Relaxed structures from a DFT study of interstitial H in amorphous InGaZnO4 of low density (5.53 g/cm³)

They can include metastable forms and reference structures, such as a clean host or a free molecule. Learned potentials proposed many of the starting structures, and made any amorphous part.

A periodic cell (Ga24HIn24O96Zn24, charge -1), relaxed in r2SCAN:
169
Lattice="13.19 0 0 0 13.19 0 0 0 13.19" pbc="T T T"
O 1.665 3.656 0.019
O 5.933 11.119 0.024
In 8.016 4.764 0.148
Zn 8.4 7.693 0.101
O 11.307 11.687 0.318
O 5.586 0.933 0.38
In 11.387 4.725 0.365
Zn 12.864 7.741 0.362
Ga 3.127 7.194 0.469
O 0.34 0.731 0.553
Ga 5.729 9.404 0.604
Zn 9.411 12.556 0.608
O 9.915 1.245 0.697
O 4.433 3.825 0.659
O 9.673 8.956 0.691
O 7.424 3.002 1.234
O 4.576 8.048 1.172
Zn 11.748 1.186 1.453
O 7.646 6.425 1.518
O 0.665 11.178 1.594
O 9.764 4.675 1.699
Zn 1.403 4.427 1.778
O 2.371 6.209 1.801
O 3.343 12.568 1.816
O 12.741 4.729 2.023
Ga 12.058 11.287 1.962
Zn 1.464 12.981 1.973
O 8.776 11.565 2.094
In 6.48 1.274 2.204
O 13.159 7.85 2.223
O 6.695 9.187 2.254
In 9.197 2.692 2.414
Ga 4.226 3.847 2.469
In 5.972 7.108 2.643
In 9.038 9.564 2.599
O 11.606 12.822 2.914
O 11.248 2.428 2.974
O 2.544 3.561 3.075
Ga 1.412 7.106 3.098
O 11.182 10.16 3.122
O 5.183 5.251 3.152
O 6.089 12.65 3.206
O 8.223 1.14 3.354
O 5.403 2.667 3.379
In 9.13 5.918 3.35
Ga 4.291 12.341 3.367
O 0.905 0.823 3.525
Ga 11.988 4.045 3.545
O 9.826 7.836 3.455
Zn 11.723 8.288 3.464
Ga 6.096 9.944 3.901
In 8.119 12.363 3.898
Zn 12.259 1.059 4.088
O 8.356 3.946 4.09
O 4.421 10.668 4.086
Ga 6.536 4.432 4.222
O 2.288 8.281 4.226
O 7.186 6.313 4.337
O 3.695 0.504 4.448
O 10.901 5.205 4.422
O 0.985 5.876 4.488
O 7.767 10.334 4.504
Zn 11.105 11.579 4.521
O 5.434 8.322 4.588
Zn 1.676 4.089 4.715
Ga 1.992 0.946 4.925
O 13.047 3.305 4.939
O 12.559 7.998 5.246
Zn 3.649 9.196 5.202
In 4.774 2.062 5.332
O 9.481 12.066 5.51
Zn 12.071 6.135 5.637
Zn 1.314 7.469 5.649
O 5.834 3.758 5.792
Ga 6.536 7.369 5.76
O 12.347 11.058 5.84
O 11.708 1.082 5.913
O 2.527 2.59 5.866
Zn 9.043 3.752 6.07
O 1.701 12.982 6.318
Ga 12.264 2.747 6.54
O 7.969 8.226 6.509
O 8.14 5.301 6.85
In 12.067 9.199 6.814
In 10.013 0.348 6.919
O 8.672 1.98 6.899
O 4.929 0.857 7.002
O 5.422 6.618 6.985
In 8.364 10.364 6.95
O 10.735 6.662 7.108
O 3.481 9.551 7.131
O 6.448 11.252 7.132
O 10.813 3.667 7.17
Zn 6.283 4.905 7.306
In 0.04 12.152 7.314
O 13.079 5.309 7.364
Ga 8.921 6.885 7.391
O 1.299 7.628 7.504
O 10.28 9.57 7.649
Ga 2 2.887 7.669
In 3.219 13.026 7.734
O 0.27 2.323 7.923
Ga 11.364 5.199 8.053
O 0.359 10.12 8.132
Zn 6.805 12.806 8.117
O 2.431 4.554 8.17
Ga 2.056 9.164 8.2
Zn 5.158 10.273 8.217
O 8.825 12.484 8.302
Ga 1.303 6.008 8.418
O 11.624 13.081 8.398
Zn 5.149 2.088 8.518
Zn 4.936 7.385 8.691
O 3.104 1.811 8.775
O 5.473 3.95 8.84
H 8.282 9.917 8.826
In 8.265 2.264 8.912
O 3.967 11.64 9.023
O 1.338 12.756 9.007
O 8.918 7.291 9.194
O 6.584 1.1 9.255
O 3.182 6.743 9.395
O 5.756 8.942 9.427
Ga 9.891 9.006 9.423
O 8.241 4.213 9.533
Zn 3.848 4.891 9.516
In 13.02 0.968 9.585
O 11.661 8.184 9.844
O 11.227 5.235 9.87
O 5.951 6.292 10.072
O 1.915 9.15 10.08
In 10.023 12.533 10.071
Ga 6.602 4.628 10.249
O 0.757 6.401 10.212
O 9.433 1.364 10.3
In 12.954 9.835 10.262
O 11.031 10.712 10.299
In 7.261 7.884 10.519
Ga 2.893 1.853 10.649
Zn 9.419 5.36 10.609
In 2.599 11.705 10.572
Ga 12.159 6.614 10.669
Ga 2.248 7.38 10.903
O 1.066 1.994 10.95
O 3.651 3.496 10.972
O 8.968 9.18 11.059
O 11.719 0.531 11.186
O 0.655 11.45 11.415
O 3.418 0.323 11.451
O 6.61 3.974 11.922
O 8.324 6.362 11.878
In 10.32 2.076 11.981
O 8.998 11.844 11.987
O 3.25 6.124 12.149
Zn 7.546 10.617 12.104
O 9.773 4.081 12.219
In 10.49 10.056 12.318
O 12.569 9.303 12.433
O 3.182 10.894 12.442
Zn 12.67 12.614 12.437
O 12.049 6.372 12.496
O 6.85 8.754 12.5
Ga 3.252 4.323 12.552
Ga 0.58 2.284 12.707
O 1.838 8.159 12.716
Zn 5.842 2.663 12.951
O 12.065 2.84 12.971
In 1.323 10.208 13.077
In 4.362 12.512 13.151

A periodic cell (Ga24HIn24O96Zn24, charge -1), relaxed in HSE06:
169
Lattice="13.19 0 0 0 13.19 0 0 0 13.19" pbc="T T T"
O 1.667 3.652 0.025
In 7.999 4.78 0.147
O 5.81 11.084 0.097
O 5.67 0.881 0.28
O 11.348 11.696 0.302
In 11.384 4.685 0.367
Ga 3.154 7.172 0.437
O 0.346 0.749 0.527
O 9.953 1.263 0.642
Zn 12.061 7.933 0.569
Ga 5.783 9.318 0.56
Zn 9.494 12.594 0.578
O 4.416 3.721 0.668
O 10.068 8.776 0.75
O 4.686 7.924 1.084
O 7.408 3.041 1.217
Zn 11.764 1.208 1.444
O 7.757 6.456 1.512
O 0.697 11.162 1.573
O 9.785 4.66 1.71
Zn 1.41 4.504 1.751
O 2.294 6.316 1.784
O 3.34 12.688 1.829
Ga 12.1 11.285 1.945
O 8.718 11.467 1.88
O 12.733 4.69 2.011
Zn 1.44 12.997 1.969
In 6.449 1.297 2.139
O 6.727 9.111 2.19
O 12.979 7.881 2.257
In 9.189 2.709 2.382
Ga 4.245 3.819 2.475
In 6.052 7.067 2.6
In 9.063 9.533 2.569
O 11.673 12.848 2.841
O 11.235 2.438 2.972
O 8.235 1.098 3.145
O 2.552 3.671 3.078
O 5.28 5.203 3.092
Ga 1.29 7.184 3.055
O 11.171 10.207 3.111
O 6.072 12.707 3.181
In 9.147 5.924 3.331
O 5.335 2.58 3.364
Ga 4.295 12.36 3.354
O 0.899 0.842 3.537
Ga 11.972 4.059 3.541
O 9.791 7.85 3.513
Zn 11.671 8.346 3.603
In 8.112 12.336 3.72
Ga 6.123 9.918 3.815
O 4.447 10.65 3.962
Zn 12.235 1.075 4.088
O 8.362 3.94 4.099
O 2.174 8.361 4.188
Ga 6.572 4.463 4.256
O 7.805 10.336 4.291
O 10.898 5.233 4.412
O 7.202 6.333 4.362
O 3.674 0.429 4.529
O 0.908 5.939 4.46
Zn 11.085 11.638 4.466
O 5.438 8.335 4.558
Zn 1.637 4.142 4.692
Ga 1.973 0.937 4.939
O 13.027 3.353 4.954
Zn 3.614 9.237 5.102
O 9.511 12.364 5.224
In 4.757 2.03 5.318
O 12.484 8.048 5.374
Zn 1.258 7.509 5.633
Zn 12.043 6.142 5.67
O 5.806 3.734 5.761
Ga 6.511 7.407 5.759
O 11.729 1.097 5.925
O 2.512 2.584 5.855
O 12.157 11.105 5.933
Zn 9.049 3.738 6.101
O 1.657 12.981 6.335
Ga 12.253 2.756 6.543
O 7.894 8.23 6.654
In 9.989 0.306 6.846
O 8.702 1.96 6.948
O 8.091 5.263 6.861
O 5.387 6.619 6.946
In 11.908 9.267 6.875
O 4.92 0.859 7.011
O 3.4 9.659 7.042
O 10.684 6.631 7.142
O 10.824 3.691 7.188
O 6.419 11.197 7.22
Zn 6.212 4.9 7.277
In 0.011 12.154 7.324
O 13.072 5.355 7.398
Ga 8.875 6.825 7.415
O 1.432 7.583 7.482
In 8.162 10.176 7.636
Ga 1.994 2.893 7.65
In 3.186 13.044 7.724
O 0.263 2.354 7.928
O 10.177 9.472 7.875
Zn 6.783 12.84 8.048
Ga 11.376 5.206 8.099
Ga 2.016 9.189 8.132
O 0.303 10.104 8.094
O 2.431 4.55 8.167
Zn 5.001 10.268 8.214
O 8.841 12.344 8.234
Ga 1.322 6.01 8.43
O 11.594 13.104 8.381
Zn 5.152 2.105 8.528
Zn 4.98 7.35 8.695
O 3.096 1.816 8.756
In 8.291 2.261 8.939
O 5.482 3.975 8.863
O 3.91 11.679 9.029
O 1.296 12.768 9.003
O 6.608 1.11 9.216
O 8.926 7.215 9.22
O 3.253 6.721 9.427
O 5.785 8.949 9.351
H 8.133 9.922 9.428
Zn 3.821 4.852 9.543
In 13.009 0.993 9.558
O 8.27 4.186 9.565
Ga 10.119 8.694 9.574
O 11.88 8.078 9.809
O 11.268 5.237 9.917
O 6.069 6.355 10.048
O 1.924 9.162 9.999
In 10.084 12.488 9.988
Ga 6.639 4.673 10.249
O 9.42 1.28 10.295
O 0.849 6.342 10.258
In 13.014 9.822 10.27
O 11.107 10.699 10.309
In 7.315 7.968 10.517
Ga 2.871 1.85 10.626
In 2.581 11.735 10.589
Zn 9.447 5.333 10.651
Ga 12.277 6.54 10.763
O 1.056 2.001 10.931
Ga 2.323 7.403 10.886
O 3.654 3.46 10.977
O 11.736 0.528 11.15
O 9.328 8.817 11.219
O 3.409 0.342 11.439
O 0.665 11.424 11.413
In 10.337 2.063 11.933
O 6.575 4.018 11.917
O 8.3 6.323 11.888
O 9.038 11.782 11.947
O 9.754 4.037 12.238
O 3.281 6.055 12.17
In 10.532 10.116 12.305
Zn 7.441 10.908 12.31
O 12.607 9.284 12.439
Zn 12.71 12.628 12.406
O 7.05 8.913 12.472
O 3.134 10.972 12.459
Ga 3.267 4.278 12.563
O 11.928 6.394 12.554
O 2.111 8.258 12.58
Ga 0.588 2.298 12.688
Zn 5.856 2.651 12.905
O 12.075 2.855 12.893
In 1.32 10.14 13.068
Zn 8.633 7.727 13.158
In 4.305 12.551 13.168

A periodic cell (Ga24HIn24O96Zn24, charge -1), relaxed in r2SCAN:
169
Lattice="13.19 0 0 0 13.19 0 0 0 13.19" pbc="T T T"
O 1.667 3.657 0.017
O 5.966 11.138 0.025
Zn 8.285 7.696 0.052
In 7.985 4.806 0.182
O 11.305 11.703 0.299
O 5.633 0.937 0.365
Zn 12.886 7.75 0.372
In 11.335 4.755 0.479
Ga 3.131 7.192 0.47
O 9.508 9.067 0.475
Ga 5.726 9.404 0.542
O 0.31 0.76 0.566
Zn 9.416 12.582 0.561
O 9.912 1.265 0.694
O 4.422 3.8 0.682
O 4.555 8.089 1.162
O 7.427 3.037 1.273
O 7.438 6.476 1.328
Zn 11.725 1.197 1.461
O 0.671 11.204 1.61
Zn 1.423 4.417 1.776
O 9.717 4.785 1.832
O 2.398 6.202 1.811
O 3.345 12.623 1.801
Ga 12.055 11.308 1.938
O 8.78 11.585 2.049
Zn 1.46 13.018 1.966
O 12.769 4.728 2.062
In 6.502 1.303 2.198
O 0.008 7.856 2.226
O 6.707 9.194 2.201
In 9.19 2.782 2.474
Ga 4.226 3.825 2.494
In 9.042 9.572 2.452
In 5.936 7.095 2.618
O 11.587 12.812 2.939
O 11.252 2.438 2.978
O 2.539 3.557 3.099
Ga 1.43 7.091 3.106
O 9.895 7.803 3.071
O 11.172 10.162 3.078
O 5.17 5.233 3.178
O 6.093 12.674 3.192
O 8.245 1.171 3.357
O 5.388 2.637 3.396
Zn 11.739 8.297 3.443
Ga 4.29 12.38 3.351
O 0.888 0.805 3.545
Ga 12.065 4.005 3.583
In 9.245 5.97 3.725
Ga 6.079 9.945 3.823
In 8.13 12.383 3.836
O 4.422 10.698 4.045
Zn 12.243 1.054 4.107
O 8.363 3.966 4.195
O 2.264 8.328 4.201
Ga 6.532 4.46 4.265
O 7.131 6.347 4.341
O 3.67 0.483 4.481
O 11.048 5.149 4.535
O 1.018 5.891 4.532
O 5.387 8.348 4.543
O 7.746 10.345 4.457
Zn 11.109 11.553 4.498
Zn 1.708 4.093 4.753
Ga 1.965 0.933 4.953
O 13.107 3.245 4.974
O 12.525 8.023 5.248
Zn 3.623 9.254 5.162
In 4.766 2.046 5.35
H 9.433 6.919 5.448
O 9.447 12.046 5.487
Zn 1.301 7.558 5.639
Zn 12.206 6.12 5.707
O 5.829 3.741 5.813
Ga 6.446 7.408 5.759
O 11.638 1.12 5.912
O 2.536 2.563 5.896
O 12.166 10.986 5.95
Zn 9.025 3.699 6.167
O 1.648 12.938 6.326
Ga 12.255 2.753 6.568
O 7.767 8.327 6.634
In 8.346 10.398 6.678
In 10.015 0.287 6.945
O 8.146 5.245 6.937
O 5.344 6.57 6.937
In 11.894 9.086 6.887
O 4.91 0.821 7.009
O 8.69 1.92 6.965
Ga 9.006 6.899 7.111
O 3.41 9.619 7.095
O 10.83 3.717 7.211
O 6.5 11.196 7.202
Zn 6.284 4.902 7.325
O 10.958 6.833 7.3
In 0.015 12.055 7.345
O 13.15 5.238 7.403
O 1.347 7.582 7.495
Ga 2.006 2.867 7.695
O 10.068 9.589 7.721
In 3.189 12.995 7.73
O 0.275 2.296 7.935
Ga 11.431 5.223 8.106
O 0.268 10.015 8.143
O 2.485 4.515 8.212
Ga 2.015 9.15 8.183
Zn 5.104 10.248 8.182
Zn 6.841 12.739 8.196
O 8.842 12.347 8.313
Ga 1.374 5.984 8.437
O 11.628 13.071 8.399
Zn 5.148 2.034 8.525
Zn 4.92 7.357 8.642
O 3.094 1.766 8.797
O 5.513 3.888 8.854
In 8.241 2.232 8.957
O 8.885 7.214 9.02
O 3.997 11.645 9.03
O 1.325 12.673 9.011
O 6.579 1.041 9.29
O 5.772 8.912 9.337
O 3.185 6.724 9.4
Ga 9.945 8.719 9.379
Zn 3.909 4.874 9.544
In 13.048 0.944 9.584
O 8.267 4.154 9.609
O 11.261 5.201 9.924
O 11.666 8.156 9.95
O 5.92 6.252 10.024
O 1.941 9.158 10.068
In 10.055 12.53 10.071
O 0.776 6.406 10.225
O 9.438 1.345 10.323
Ga 6.622 4.612 10.26
In 13.006 9.828 10.319
In 7.26 7.848 10.423
O 11.176 10.806 10.356
Zn 9.447 5.312 10.632
In 2.645 11.673 10.594
Ga 2.908 1.838 10.673
Ga 12.198 6.559 10.74
O 8.867 9.336 10.735
Ga 2.27 7.376 10.912
O 1.082 1.977 10.963
O 3.679 3.475 10.994
O 11.749 0.575 11.192
O 3.441 0.302 11.46
O 0.718 11.456 11.466
O 8.342 6.406 11.78
In 10.329 2.109 11.991
O 6.582 4.025 11.957
Zn 7.541 10.628 12.049
O 9.001 11.851 11.951
O 3.265 6.116 12.156
In 10.482 10.1 12.211
O 9.743 4.106 12.307
O 6.802 8.791 12.371
Zn 12.68 12.62 12.424
O 12.585 9.315 12.463
O 3.234 10.862 12.47
Ga 3.263 4.313 12.565
O 12.066 6.351 12.557
Ga 0.552 2.307 12.702
O 1.85 8.159 12.707
Zn 5.845 2.677 12.956
O 12.054 2.907 12.968
In 1.359 10.215 13.12
In 4.394 12.521 13.156

A periodic cell (Ga24HIn24O96Zn24, charge -1), relaxed in HSE06:
169
Lattice="13.19 0 0 0 13.19 0 0 0 13.19" pbc="T T T"
O 1.667 3.654 0.023
Zn 8.316 7.688 0.028
O 5.954 11.119 0.003
In 7.971 4.798 0.182
O 11.315 11.689 0.3
O 5.665 0.919 0.361
Zn 12.839 7.765 0.386
In 11.328 4.754 0.486
Ga 3.142 7.203 0.463
O 9.555 9.047 0.467
Ga 5.756 9.389 0.534
O 0.3 0.771 0.563
Zn 9.428 12.564 0.563
O 9.925 1.25 0.691
O 4.413 3.773 0.674
O 4.587 8.073 1.144
O 7.437 3.038 1.281
O 7.448 6.473 1.306
Zn 11.719 1.179 1.478
O 0.681 11.202 1.581
Zn 1.428 4.452 1.768
O 9.723 4.782 1.847
O 2.389 6.242 1.808
O 3.361 12.639 1.796
Ga 12.073 11.306 1.935
Zn 1.467 13.021 1.96
O 12.765 4.715 2.051
O 8.792 11.569 2.064
In 6.509 1.306 2.194
O 13.18 7.857 2.234
O 6.725 9.184 2.194
In 9.068 9.566 2.423
In 9.188 2.791 2.489
Ga 4.232 3.809 2.484
In 5.955 7.078 2.594
O 11.617 12.813 2.938
O 11.249 2.446 2.977
O 2.545 3.586 3.089
O 5.202 5.213 3.136
Ga 1.428 7.118 3.109
O 9.88 7.815 3.092
O 11.184 10.172 3.081
O 6.099 12.689 3.19
O 8.256 1.154 3.326
Ga 4.301 12.383 3.344
O 5.369 2.607 3.384
Zn 11.733 8.304 3.459
O 0.904 0.792 3.559
Ga 12.067 4.015 3.579
In 9.246 5.969 3.726
Ga 6.075 9.923 3.805
In 8.119 12.379 3.832
O 4.43 10.694 4.019
Zn 12.259 1.078 4.106
O 8.357 3.961 4.198
O 2.219 8.353 4.228
Ga 6.537 4.463 4.258
O 7.124 6.342 4.322
O 3.677 0.467 4.488
O 11.05 5.158 4.517
O 1.022 5.899 4.508
O 5.377 8.334 4.517
O 7.713 10.363 4.467
Zn 11.102 11.576 4.489
Zn 1.698 4.098 4.739
Ga 1.978 0.916 4.964
O 13.097 3.246 4.971
Zn 3.608 9.268 5.15
In 4.75 2.047 5.338
O 12.486 8.034 5.29
H 9.426 6.872 5.437
O 9.43 12.042 5.489
Zn 1.261 7.516 5.646
Ga 6.427 7.395 5.738
O 5.797 3.744 5.782
Zn 12.099 6.151 5.757
O 11.626 1.127 5.905
O 2.528 2.558 5.892
O 12.169 11.049 5.955
Zn 9.01 3.686 6.191
O 1.667 12.937 6.346
Ga 12.25 2.75 6.565
O 7.767 8.302 6.586
In 8.326 10.354 6.632
In 10.028 0.276 6.945
O 8.107 5.226 6.934
O 5.335 6.582 6.932
In 11.889 9.174 6.869
O 4.885 0.847 7.001
O 8.711 1.907 6.998
Ga 8.973 6.867 7.111
O 3.411 9.626 7.098
O 10.835 3.712 7.215
Zn 6.238 4.896 7.309
O 10.898 6.788 7.326
O 6.546 11.178 7.265
O 13.126 5.267 7.425
In 0.036 12.078 7.36
O 1.378 7.575 7.499
Ga 2.007 2.867 7.69
O 10.056 9.587 7.7
In 3.199 13.012 7.744
O 0.275 2.305 7.93
Ga 11.418 5.204 8.136
O 0.268 10.029 8.128
O 2.46 4.517 8.214
Ga 2.015 9.149 8.175
Zn 5.1 10.25 8.206
Zn 6.912 12.716 8.252
Ga 1.358 5.989 8.449
O 8.893 12.401 8.36
O 11.658 13.092 8.393
Zn 5.161 2.029 8.526
Zn 4.922 7.346 8.66
O 3.091 1.776 8.801
O 5.502 3.889 8.858
In 8.264 2.202 8.984
O 8.842 7.235 8.999
O 3.977 11.652 9.034
O 1.331 12.701 9.02
O 6.589 1.044 9.295
O 5.777 8.904 9.348
O 3.184 6.714 9.421
Ga 9.938 8.695 9.354
Zn 3.887 4.859 9.545
In 13.058 0.962 9.583
O 8.263 4.125 9.611
O 11.253 5.207 9.948
O 11.658 8.163 9.949
O 5.94 6.246 10.026
O 1.915 9.145 10.053
In 10.093 12.551 10.093
O 0.765 6.412 10.235
Ga 6.623 4.604 10.255
In 13.008 9.826 10.311
O 9.441 1.345 10.371
In 7.267 7.84 10.42
O 11.206 10.835 10.373
In 2.644 11.715 10.602
Ga 2.903 1.845 10.674
Zn 9.443 5.253 10.665
O 8.896 9.323 10.729
Ga 12.19 6.569 10.751
Ga 2.262 7.379 10.913
O 1.084 1.975 10.971
O 3.67 3.475 11.002
O 11.767 0.588 11.184
O 3.458 0.321 11.463
O 0.724 11.45 11.453
O 8.346 6.392 11.771
In 10.338 2.108 12.016
O 6.592 4.011 11.95
Zn 7.536 10.635 12.026
O 9.013 11.837 11.951
O 3.251 6.109 12.169
In 10.486 10.098 12.193
O 9.73 4.09 12.343
O 6.832 8.792 12.364
O 12.599 9.313 12.448
Zn 12.682 12.615 12.415
O 3.223 10.901 12.46
Ga 3.256 4.311 12.568
O 12.038 6.357 12.566
Ga 0.544 2.317 12.705
O 1.89 8.185 12.693
O 12.055 2.936 12.936
Zn 5.844 2.668 12.953
In 1.366 10.217 13.094
In 4.406 12.523 13.158

A periodic cell (Ga24HIn24O96Zn24, charge -1), relaxed in r2SCAN:
169
Lattice="13.19 0 0 0 13.19 0 0 0 13.19" pbc="T T T"
O 5.815 0.791 0.147
In 8.055 4.671 0.1
O 5.872 10.996 0.098
In 11.394 4.702 0.333
Zn 8.58 7.625 0.291
O 11.473 11.753 0.344
Ga 3.086 7.135 0.41
O 0.385 0.763 0.477
Zn 12.108 7.947 0.502
O 4.437 3.564 0.604
O 10.178 8.652 0.704
Ga 5.72 9.314 0.74
O 10.018 1.203 0.812
Zn 9.608 12.475 1.048
O 4.561 7.917 1.124
O 7.486 2.95 1.217
Zn 11.868 1.329 1.464
O 7.588 6.324 1.491
O 9.755 4.672 1.633
O 0.914 11.247 1.593
O 3.424 12.86 1.655
Zn 1.405 4.507 1.751
O 2.319 6.312 1.833
Ga 12.315 11.382 1.925
Zn 1.558 13.149 1.869
In 6.535 1.206 2.041
O 12.719 4.843 2.064
H 12.727 6.458 2.211
O 12.932 7.437 2.232
Ga 4.25 3.631 2.412
In 9.21 2.685 2.454
O 6.461 9.059 2.457
In 5.875 6.983 2.561
O 9.274 11.175 2.552
In 9.733 9.086 2.905
O 11.662 12.839 2.891
O 11.271 2.568 3.03
O 2.533 3.524 2.972
O 5.196 5.081 3.042
O 11.753 10.026 3.03
O 6.06 12.597 3.013
O 8.309 0.938 3.158
In 9.023 6.037 3.166
Ga 1.432 7.23 3.161
Ga 4.255 12.395 3.208
O 5.38 2.443 3.31
O 0.907 0.944 3.435
Ga 11.954 4.225 3.642
In 7.985 12.203 3.846
O 1.731 8.855 3.932
O 4.135 10.71 3.866
Zn 12.268 1.099 4.044
O 8.332 4.049 4.047
Ga 5.749 9.845 3.979
Ga 6.519 4.472 4.239
O 10.794 5.481 4.313
Zn 13.165 9.543 4.276
Zn 10.902 11.494 4.286
O 3.64 0.41 4.442
O 6.923 6.406 4.392
O 1.37 5.978 4.49
Zn 1.805 4.128 4.65
O 7.17 10.566 4.807
Ga 1.975 1.034 4.859
O 4.954 8.432 4.9
O 13.102 3.544 4.955
Zn 10.788 7.232 5.115
Zn 3.144 9.501 5.109
O 9.963 9.163 5.187
In 4.82 1.915 5.292
O 12.515 8.106 5.481
O 9.431 12.053 5.462
O 12.374 10.997 5.587
O 5.79 3.676 5.724
O 11.7 1.264 5.832
O 2.6 2.635 5.799
Ga 6.149 7.374 5.834
Zn 0.621 6.807 6.018
Zn 9.083 3.853 6.099
O 1.595 13.164 6.284
Ga 12.31 2.884 6.506
In 8.375 10.119 6.471
In 10.046 0.41 6.726
O 7.587 8.145 6.707
In 11.5 9.372 6.793
O 2.608 10.416 6.787
O 4.939 0.622 6.912
O 8.784 2.091 6.863
O 8.021 5.268 6.882
O 10.913 3.937 7.029
O 5.237 6.476 7.117
O 10.491 6.906 7.087
In 0.118 11.996 7.162
Zn 6.172 4.78 7.276
O 1.829 7.607 7.358
In 3.269 12.543 7.416
O 0.028 5.638 7.494
Ga 8.653 6.851 7.51
Ga 2.094 2.869 7.622
O 6.847 11 7.646
O 0.316 2.415 7.87
Ga 11.439 5.492 7.875
Ga 1.763 9.299 7.994
O 9.894 9.823 7.999
O 13.153 10.005 8.096
O 2.493 4.526 8.225
O 11.767 13.04 8.236
Zn 6.95 12.721 8.262
O 8.948 12.927 8.345
Zn 5.094 1.881 8.445
Ga 1.569 6.126 8.506
O 3.11 1.717 8.691
O 5.487 3.784 8.816
Zn 5.025 7.282 8.836
Zn 5.576 10.302 8.831
In 8.381 2.053 8.921
O 1.428 12.539 8.868
O 4.154 11.559 9.012
O 6.583 1.067 9.243
O 8.808 7.304 9.285
In 0.04 0.911 9.41
O 8.349 4.048 9.514
O 3.258 6.681 9.527
Zn 3.915 4.785 9.574
Ga 9.861 8.874 9.587
O 11.236 5.385 9.718
O 5.708 8.776 9.827
O 1.89 9.288 9.895
In 10.299 12.65 9.902
O 11.59 8.236 9.985
O 6.075 6.134 10.09
Ga 6.679 4.434 10.152
O 0.786 6.589 10.211
In 12.925 9.881 10.294
O 11.061 10.851 10.471
In 2.659 11.614 10.466
O 9.287 1.191 10.557
Ga 2.973 1.787 10.552
Zn 9.494 5.228 10.59
Ga 12.192 6.625 10.688
In 7.277 7.727 10.812
O 1.147 1.964 10.876
Ga 2.289 7.529 10.869
O 11.855 0.625 11.024
O 3.74 3.394 10.993
O 8.839 9.336 11.044
O 3.481 0.253 11.332
O 0.705 11.477 11.373
O 6.656 3.931 11.883
O 8.516 6.34 11.962
In 10.345 1.974 12.066
O 9.829 3.993 12.171
O 3.267 6.011 12.182
Zn 7.531 10.583 12.334
Zn 12.718 12.667 12.334
In 10.465 10.183 12.4
O 3.232 10.888 12.361
O 11.995 6.381 12.502
O 12.632 9.359 12.484
Ga 0.622 2.298 12.611
Ga 3.279 4.234 12.554
O 2.078 8.274 12.563
O 8.987 11.706 12.557
Zn 5.86 2.549 12.779
O 7.024 8.653 12.793
O 12.106 2.817 13.01
In 1.382 10.223 13.032
In 4.413 12.494 13.028
O 1.627 3.7 13.18
